Relaxed surfaces of HfZr2N (Cmc21)

Miller indices refer to the conventional cell with roughly a = 3.2 Å, b = 17.0 Å, c = 5.2 Å. A slab's termination, or an adsorbate's site, needn't be the most stable one. Unless it was free, the lattice is the bulk crystal's, which may come from another functional.

A (131) slab (10 Hf, 10 N and 20 Zr atoms), relaxed in r2SCAN with the first 16 atoms held:
40
Lattice="6.1279 0 0 2.564 9.4518 0 0 0 26.3487" pbc="T T F"
Hf 2.562 7.7 10.943
Zr 0.854 1.49 10.988
Zr 1.801 4.581 11.022
N 6.809 6.596 11.225
Hf 3.917 2.352 11.405
Zr 4.865 5.421 11.429
Zr 5.628 8.561 11.361
N 2.036 2.814 12.446
Hf 6.981 6.502 13.416
Zr 5.273 0.291 13.461
Zr 6.22 3.382 13.495
N 5.1 5.398 13.698
Zr 3.918 7.363 13.834
Hf 2.208 1.153 13.878
Zr 3.156 4.222 13.903
N 6.454 1.615 14.919
N 5.354 5.324 7.984
Zr 2.591 2.613 8.582
Zr 3.461 5.769 8.561
N 2.442 7.824 8.622
Hf 4.254 8.943 8.695
Zr 4.796 0.318 8.949
Hf 5.618 3.54 8.946
Zr 6.616 6.661 8.954
N 3.747 4.018 9.952
Hf 5.266 5.299 15.9
Zr 4.509 2.174 15.976
Zr 6.14 8.528 15.977
N 3.381 4.198 16.167
Zr 1.431 3.014 16.345
Zr 2.184 6.184 16.332
Hf 3.079 9.41 16.368
N 4.731 0.446 17.404
Hf 3.549 4.097 18.303
Zr 4.477 7.32 18.331
Zr 2.778 1.072 18.387
Zr 5.858 1.855 18.746
N 1.655 3.053 18.711
Zr 6.632 4.944 18.706
Hf 7.509 8.195 18.674

A (111) slab (8 Hf, 8 N and 16 Zr atoms), relaxed in r2SCAN with the first 12 atoms held:
32
Lattice="6.1279 0 0 0.8547 8.6157 0 0 0 25.147" pbc="T T F"
Hf 5.272 6.256 11.1
N 0.326 2.445 11.23
Zr 2.209 7.201 11.254
N 3.39 5.279 11.688
Zr 4.51 3.29 12.072
Zr 1.446 4.212 12.221
Zr 3.564 0.319 12.926
Hf 0.498 1.265 13.078
Hf 3.562 5.817 13.813
N 4.745 2.007 13.943
Zr 6.628 6.762 13.967
N 1.681 4.841 14.401
Zr 0.978 1.195 7.638
Hf 3.928 1.933 7.924
N 2.113 2.866 8.513
Hf 0.811 6.802 8.575
Zr 3.891 7.709 8.652
N 5.132 5.764 8.917
Zr 6.235 3.716 9.32
Zr 3.185 4.653 9.448
Zr 5.329 0.718 10.249
Hf 2.229 1.683 10.448
Zr 2.779 2.867 14.734
Zr 5.846 3.77 14.874
Zr 2.761 8.485 15.685
Hf 4.911 0.895 15.822
Hf 1.876 5.32 16.482
Zr 4.98 6.281 16.611
N 2.981 1.571 16.654
N 6.058 4.459 17.115
Zr 1.082 2.536 17.337
Zr 4.125 3.329 17.451

A (061) slab (10 Hf, 10 N and 20 Zr atoms), relaxed in r2SCAN with the first 16 atoms held:
40
Lattice="3.2365 0 0 -1.6182 17.7772 0 0 0 26.4086" pbc="T T F"
Zr 0 6.827 10.929
Hf 1.618 0.852 11.017
Zr 1.618 12.829 11.015
N 1.618 17.151 11.203
Hf 1.618 9.568 11.332
Zr 0 3.596 11.422
Zr 0 15.561 11.44
N 0 13.493 12.479
Zr 0 11.396 13.419
Hf 1.618 5.421 13.507
Zr 1.618 17.399 13.504
N 0 3.943 13.693
Hf 1.618 14.138 13.822
Zr 1.618 2.353 13.929
Zr 0 8.165 13.912
N 1.618 0.285 14.969
N 0 4.034 8.161
Zr 0 2.064 8.509
Zr 1.618 8.266 8.633
N 1.618 12.636 8.617
Hf 0 14.034 8.599
Hf 1.618 5.053 8.82
Zr 0 11 8.972
Zr 1.618 16.754 8.958
N 0 8.931 9.96
Zr 0 15.964 15.942
Zr 0 4.175 15.97
Hf 1.618 9.973 16.029
N 0 8.499 16.175
Hf 0 0.918 16.332
Zr 1.618 6.909 16.407
Zr 0 12.756 16.358
N 1.618 4.853 17.439
Zr 1.618 2.764 18.372
Zr 0 8.64 18.435
Hf 1.618 14.505 18.429
Hf 0 5.429 18.726
Zr 1.618 11.502 18.739
N 0 13.028 18.766
Zr 0 17.299 18.77

A (132) slab (12 Hf, 12 N and 24 Zr atoms), relaxed in r2SCAN with the first 16 atoms held:
48
Lattice="8.3051 0 0 3.7837 9.0329 0 0 0 25.2795" pbc="T T F"
Zr 7.936 0.093 11.319
Hf 9.196 3.199 11.351
Zr 10.526 6.122 11.411
N 7.178 3.995 11.712
N 4.286 7.039 11.724
Hf 6.305 7.883 11.95
Zr 3.784 1.956 11.985
Zr 5.113 4.902 12.051
Zr 9.197 8.443 13.228
Hf 6.674 2.516 13.261
Zr 8.004 5.44 13.32
N 4.655 3.312 13.621
N 10.069 6.357 13.633
Zr 1.261 1.273 13.894
Hf 3.782 7.2 13.859
Zr 2.59 4.219 13.961
Zr 4.658 1.435 7.703
Hf 5.783 4.608 7.676
Zr 7.305 7.614 7.724
N 9.347 8.383 7.855
N 3.921 5.313 8.058
Zr 8.784 3.359 8.219
Zr 10.234 6.257 8.205
Hf 7.471 0.25 8.311
Zr 2.167 0.81 9.385
Hf 3.394 3.847 9.504
Zr 4.716 6.876 9.489
N 9.697 4.714 9.767
N 6.804 7.734 9.835
Zr 6.327 2.646 10.032
Zr 7.626 5.592 10.123
Hf 8.837 8.601 10.117
Hf 4.162 1.851 15.206
Zr 5.458 4.735 15.179
Zr 6.679 7.79 15.216
N 7.538 5.673 15.5
N 2.118 2.622 15.571
Zr 7.075 0.522 15.768
Zr 8.374 3.569 15.845
Hf 9.596 6.531 15.768
Zr 4.193 7.065 17.028
Hf 1.589 1.234 17.099
Zr 3.062 4.099 17.067
N 7.881 1.916 17.213
N 5.036 5.047 17.508
Hf 7.024 5.799 17.512
Zr 8.361 8.933 17.523
Zr 6.02 2.842 17.652

A (031) slab (12 Hf, 12 N and 24 Zr atoms), relaxed in r2SCAN with the first 22 atoms held:
48
Lattice="3.2365 0 0 0 23.088 0 0 0 27.6642" pbc="T T F"
Zr 0 12.273 11.228
Zr 0 4.622 11.334
Hf 0 19.893 11.295
Hf 1.618 14.736 12.496
Zr 1.618 7.068 12.62
Zr 1.618 22.359 12.566
N 1.618 4.775 12.934
N 0 8.65 12.91
Zr 1.618 2.488 13.145
Hf 1.618 10.108 13.212
Zr 1.618 17.925 13.251
Hf 0 4.951 14.413
Zr 0 12.574 14.483
Zr 0 20.371 14.537
N 1.618 21.953 14.827
N 0 18.078 14.851
Hf 0 0.323 15.129
Zr 0 15.791 15.062
Zr 0 8.14 15.168
Hf 1.618 18.254 16.33
Zr 1.618 2.789 16.4
Zr 1.618 10.587 16.454
Zr 0 0.999 7.685
Zr 1.618 3.525 8.801
Zr 1.618 18.656 8.923
N 0 5.207 9
N 1.618 1.275 9.132
Hf 1.618 6.535 9.441
Zr 1.618 22.037 9.357
Zr 1.618 14.349 9.541
Hf 0 1.438 10.615
Zr 0 9.031 10.661
Zr 0 16.813 10.743
N 0 14.56 10.982
N 1.618 18.417 11.053
N 1.618 8.251 16.783
N 0 12.151 16.806
Zr 1.618 5.915 16.874
Hf 1.618 13.608 16.955
Zr 1.618 21.493 17.075
Hf 0 8.18 18.133
Zr 0 16.152 18.171
Zr 0 0.852 18.504
N 0 21.613 18.66
N 1.618 2.449 18.816
Hf 0 3.862 18.795
Zr 0 19.318 18.847
Hf 1.618 21.628 20.042

A (081) slab (12 Hf, 12 N and 24 Zr atoms), relaxed in r2SCAN with the first 18 atoms held:
48
Lattice="3.2365 0 0 -1.6182 22.4848 0 0 0 26.1584" pbc="T T F"
Hf 0 21.62 10.785
Hf 0 12.922 11.437
N 0 3.162 11.49
Zr 1.618 15.694 11.535
N 1.618 11.473 11.785
Zr 1.618 7.158 12.076
Zr 0 9.919 12.197
Zr 0 1.183 12.656
Hf 1.618 3.952 12.753
Hf 0 17.739 13.405
N 0 7.979 13.459
Zr 1.618 20.511 13.504
N 1.618 16.29 13.754
Zr 1.618 11.975 14.045
Zr 0 14.736 14.165
Zr 0 6 14.624
Hf 1.618 8.769 14.722
Hf 1.618 0.071 15.373
Hf 0 3.325 7.589
N 1.618 1.938 7.746
Zr 1.618 6.117 7.684
Zr 0 20.042 8.243
Zr 0 0.328 8.276
N 1.618 15.787 8.347
Zr 1.618 13.841 8.818
Hf 0 16.889 8.846
Hf 0 8.067 9.508
N 1.618 20.863 9.477
Zr 1.618 10.843 9.593
N 1.618 6.642 9.824
Zr 1.618 2.326 10.124
Zr 0 5.08 10.249
Zr 1.618 18.911 10.714
Zr 0 2.858 15.417
N 0 12.797 15.453
N 1.618 21.1 15.706
Zr 1.618 16.756 15.977
Zr 0 19.543 16.122
Zr 0 10.832 16.563
Hf 1.618 13.609 16.651
Hf 1.618 4.827 17.274
Zr 0 7.628 17.292
N 0 17.601 17.36
N 0 3.401 17.775
Zr 1.618 1.878 17.919
Zr 1.618 21.501 17.928
Zr 0 15.697 18.545
Hf 1.618 18.308 18.587

A (023) slab (28 Hf, 28 N and 56 Zr atoms), relaxed in r2SCAN with the first 38 atoms held:
112
Lattice="6.4729 0 0 -1.6182 26.0414 0 0 0 26.8967" pbc="T T F"
Zr 0 9.823 11.601
Zr 3.236 9.823 11.601
Zr 1.618 22.353 11.811
Zr 4.855 22.353 11.811
Hf 1.618 6.946 12.186
Hf 4.855 6.946 12.186
Hf 0 19.615 12.258
Hf 3.236 19.615 12.258
N 0 11.892 12.599
N 3.236 11.892 12.599
Zr 0 4.251 12.847
Zr 3.236 4.251 12.847
Zr 1.618 16.738 12.846
Zr 4.855 16.738 12.846
N 0 23.559 12.875
N 3.236 23.559 12.875
Zr 1.618 1.489 13.3
Zr 4.855 1.489 13.3
Zr 0 14.019 13.511
Zr 3.236 14.019 13.511
Hf 1.618 24.653 13.885
Hf 4.855 24.653 13.885
Hf 1.618 11.281 13.957
Hf 4.855 11.281 13.957
N 1.618 3.558 14.298
N 4.855 3.558 14.298
Zr 0 8.404 14.545
Zr 3.236 8.404 14.545
Zr 0 21.959 14.547
Zr 3.236 21.959 14.547
N 1.618 15.225 14.574
N 4.855 15.225 14.574
Zr 1.618 19.197 15
Zr 4.855 19.197 15
Zr 1.618 5.686 15.21
Zr 4.855 5.686 15.21
Hf 0 16.319 15.585
Hf 3.236 16.319 15.585
Zr 0.004 3.176 7.887
Zr 3.232 3.179 7.885
N 0 10.883 7.903
Zr 1.637 15.555 7.889
Zr 4.837 15.554 7.889
N 0 22.502 8.135
N 3.237 22.5 8.131
Zr 1.618 0.582 8.161
Zr 4.854 0.576 8.189
Zr 0.001 12.92 8.354
Zr 3.238 13.071 8.368
Hf 1.619 23.565 8.691
Hf 4.854 23.565 8.693
Hf 1.589 10.172 8.931
Hf 4.885 10.175 8.93
N 1.618 2.559 9.24
N 4.855 2.566 9.235
Zr 3.231 7.275 9.425
Zr 0.004 7.305 9.471
N 1.633 14.141 9.521
N 4.841 14.141 9.521
Zr 0 20.905 9.461
Zr 3.236 20.904 9.454
Zr 1.619 18.116 9.943
Zr 4.854 18.117 9.944
Zr 1.62 4.615 10.162
Zr 4.852 4.612 10.164
Hf 0.001 15.266 10.48
Hf 3.237 15.295 10.535
Hf 0.002 1.896 10.59
Hf 3.233 1.897 10.59
N 1.62 20.217 10.908
N 4.853 20.217 10.909
Zr 1.618 12.585 11.134
Zr 4.855 12.587 11.134
Zr 0 25.083 11.133
Zr 3.236 25.077 11.125
N -0.001 5.86 11.189
N 3.237 5.863 11.192
Hf 0 2.959 15.662
Hf 3.236 2.958 15.662
N 1.619 21.271 15.993
N 4.854 21.271 15.994
Zr 1.617 13.65 16.23
Zr 4.855 13.652 16.231
Zr 1.619 0.127 16.277
Zr 4.855 0.107 16.271
N 0.017 6.894 16.264
N 3.22 6.894 16.266
Zr 0.001 10.848 16.625
Zr 3.234 10.847 16.629
Zr 1.618 23.362 16.971
Zr 4.855 23.363 16.971
Hf 4.855 7.967 17.226
Hf 1.619 7.989 17.259
Hf 0 20.599 17.276
Hf 3.237 20.596 17.276
N -0.001 12.884 17.641
N 3.236 12.886 17.636
Zr 1.616 17.745 17.821
Zr 4.857 17.744 17.819
Zr -0.073 5.317 17.981
Zr 3.31 5.315 17.982
N 0.001 24.527 18.075
N 3.237 24.534 18.086
Zr 1.619 2.492 18.267
Zr 4.855 2.52 18.411
Zr -0.002 14.982 18.586
Zr 3.237 14.981 18.585
Hf 1.611 25.707 18.818
Hf 4.863 25.706 18.819
Hf 1.619 12.316 18.897
Hf 4.852 12.321 18.9
N 4.855 4.44 19.018

A (112) slab (12 Hf, 12 N and 24 Zr atoms), relaxed in r2SCAN with the first 18 atoms held:
48
Lattice="8.3051 0 0 1.2612 8.5656 0 0 0 26.7233" pbc="T T F"
Zr 8.373 3.749 11.169
Zr 4.152 7.463 11.527
Zr 7.044 0.862 11.761
Zr 2.959 4.556 12.286
N 5.024 5.52 12.387
Hf 7.043 6.393 12.419
Hf 1.629 1.693 12.88
N 7.915 2.549 13.054
Zr 5.85 3.509 13.183
Zr 1.63 7.223 13.541
Zr 4.521 0.622 13.775
Zr 8.742 4.316 14.3
N 2.502 5.28 14.401
Hf 4.52 6.153 14.433
Hf 7.412 1.453 14.894
N 5.393 2.309 15.068
Zr 3.328 3.269 15.196
Zr 7.413 6.983 15.554
Zr 9.215 7.89 7.695
Zr 3.803 1.384 7.899
Zr 8.035 5.2 8.343
N 1.806 5.944 8.363
Hf 3.704 6.951 8.586
Hf 6.628 2.129 9.012
N 4.667 2.998 9.021
Zr 2.592 3.979 9.196
Zr 6.727 7.757 9.491
Zr 1.263 1.095 9.678
Zr 5.458 4.784 10.219
N 7.533 5.76 10.382
Hf 1.263 6.664 10.493
Hf 4.098 1.886 10.909
N 2.109 2.797 11.051
Zr 2.06 0.352 15.809
Zr 6.192 4.061 16.268
N 8.287 5.046 16.363
Hf 2.034 5.913 16.445
Hf 4.914 1.268 16.954
N 2.847 2.139 17.12
Zr 0.758 3.055 17.139
Zr 4.949 6.789 17.552
Zr 7.781 0.078 17.671
Zr 3.765 3.935 18.23
Hf 7.783 5.571 18.33
N 5.776 4.887 18.452
Hf 2.304 1.119 18.802
N 0.265 1.637 18.846
Zr 6.727 2.8 19.045
